Orthorhombic TiNbSi from first principles

TiNbSi was derived from Ti2Si (I4/mcm; itself a constructed crystal) by replacing 50% of the Ti by Nb in an ordered pattern.

How was it computed?
VASP relaxed the cell in r2SCAN, with PBE PAW potentials (Si, Ti_sv, Nb_sv), a 450 eV cutoff, Gaussian smearing of 0.1 eV. That geometry also served for the hybrid HSE06 (VASP) and RPA@r2SCAN (VASP). A copy was also relaxed with PBEsol (VASP).

Computing times, on virtual CPUs of a shared Intel Xeon server
Method | k-points | One run
r2SCAN (VASP) | 9×9×9 | not given
r2SCAN (GPAW) | 9×9×9 | 4.1 min on 8 CPUs
PBEsol (VASP) | 9×9×9 | not given
TPSS (Quantum ESPRESSO) | 9×9×9 | not given
mBEEF (VASP) | 9×9×9 | not given
HSE06 (VASP) | 8×8×8 | not given
HSE12 (VASP) | 8×8×8 | not given
RPA@r2SCAN (VASP) | n/a | not given
One run is the wall time to compute the 6-atom cell from scratch, at fixed geometry with those k-points, plus any analysis of its bands, orbitals and charges, which differs between methods. HSE06 (VASP) takes its exact exchange from every second k-point along each axis. HSE12 (VASP) takes its exact exchange from every second k-point along each axis. The RPA's time for a cell covers about twenty starts of its program, on the primitive cell and several k-meshes, which count as one run.

The RPA's numerical error is about 5 meV per atom in a crystal with a clear gap and 15 in one without, or at times three times that, so it doesn't resolve smaller differences. HSE06 tends to make a metal's bands too wide and its moments too large, so a GGA is often nearer to measurement. The density of states is a broadened average over interpolated bands, and can be 20% or more from the value at the Fermi level itself.

Where are the atoms?
The crystal is orthorhombic (Ima2). Its primitive cell in POSCAR format:
TiNbSi
1.0
-3.0705 3.0764 2.5099
3.0705 -3.0764 2.5099
3.0705 3.0764 -2.5099
Si Nb Ti
2 2 2
Direct
0.75 0.752 0.002
0.25 0.252 0.002
0.1574 0.6574 0.8148
0.3426 0.1574 0.5
0.8401 0.3406 0.1808
0.6599 0.8406 0.5005

What is known of its stability?
At 0 K, the machine-learned potential PET-OMat-S finds no imaginary vibration in a supercell of 48 atoms. Its r2SCAN energy of mixing from Ti2Si and Nb2Si in the I4/mcm structure is −25 meV/atom. In RPA@r2SCAN (VASP), at the r2SCAN geometry, this crystal's energy of mixing from Ti2Si and Nb2Si in the I4/mcm structure is −19.1 meV/atom.

What does the calculation predict?
Property | Method and value
Formation energy (eV/atom) | r2SCAN gives −0.702, PBEsol gives −0.710, RPA@r2SCAN gives −0.637
Volume per atom (Å³) | r2SCAN gives 15.81, PBEsol gives 15.49
Density of states within 0.4 eV of E_F (states/eV per atom) | r2SCAN gives 0.60, HSE06 gives 0.47, PBEsol gives 0.65

It has no band gap in r2SCAN, and the states at the Fermi level are mainly Ti d and Nb d. It has none in HSE06 or HSE12 either.